Relaxed point defects in SrPbTe2 (R-3m)

Each is one defect in a periodic cell, named by the atoms that it adds and removes. Nearby atoms may have rearranged, and its site needn't be the most stable one. Unless it was free, the lattice is the bulk crystal's, which may come from another functional.

One Te vacancy (Pb16Sr16Te31), relaxed in r2SCAN+rVV10:
63
Lattice="9.3111 -5.3758 -7.6378 0 10.7515 -7.6378 18.6222 10.7515 -7.6378" pbc="T T T"
Te 23.306 13.456 -20.925
Pb 23.298 10.793 -19.101
Pb 20.996 14.78 -19.101
Te 20.951 12.096 -17.231
Sr 16.29 9.405 -15.28
Sr 20.955 9.405 -15.28
Sr 18.622 13.445 -15.28
Sr 23.284 13.443 -15.291
Te 9.311 2.721 -13.319
Te 13.938 2.704 -13.287
Te 7.012 6.703 -13.319
Te 11.611 6.703 -13.319
Te 16.292 6.711 -13.334
Te 20.952 6.711 -13.334
Te 9.311 10.719 -13.287
Te 13.958 10.754 -13.334
Te 18.622 10.752 -13.335
Te 16.288 14.789 -13.334
Pb 13.946 0.041 -11.463
Pb 16.249 4.029 -11.463
Pb 18.622 8.047 -11.468
Pb 7.009 12.057 -11.463
Pb 11.613 12.057 -11.463
Pb 16.28 12.104 -11.468
Pb 9.311 -0.005 -11.446
Pb 4.651 8.066 -11.446
Pb 13.971 8.066 -11.446
Pb 7.31 4.221 -11.347
Pb 11.312 4.221 -11.347
Pb 9.311 7.686 -11.347
Te 16.293 1.345 -9.593
Te 7.009 1.375 -9.599
Te 11.613 1.375 -9.599
Te 4.695 5.382 -9.599
Te 13.927 5.382 -9.599
Te 18.622 5.39 -9.576
Te 6.997 9.37 -9.599
Te 11.625 9.37 -9.599
Te 16.289 9.404 -9.598
Te 20.956 9.404 -9.598
Te 9.311 13.438 -9.593
Te 13.979 13.432 -9.576
Te 18.622 13.446 -9.598
Sr 13.96 2.692 -7.653
Sr 9.311 10.744 -7.653
Sr 18.622 10.752 -7.676
Sr 6.996 -1.333 -7.638
Sr 11.626 -1.333 -7.638
Sr 9.311 2.581 -7.575
Sr 2.344 6.725 -7.638
Sr 16.278 6.725 -7.638
Sr 6.891 6.773 -7.575
Sr 11.732 6.773 -7.575
Sr 4.659 10.735 -7.638
Sr 13.963 10.735 -7.638
Te 4.664 0.002 -5.696
Te 2.334 4.038 -5.696
Te 7.007 4.046 -5.733
Te 11.615 4.046 -5.733
Te 9.311 8.036 -5.733
Pb 2.343 1.352 -3.83
Pb 9.311 5.376 -3.825
Te 4.643 2.681 -1.938
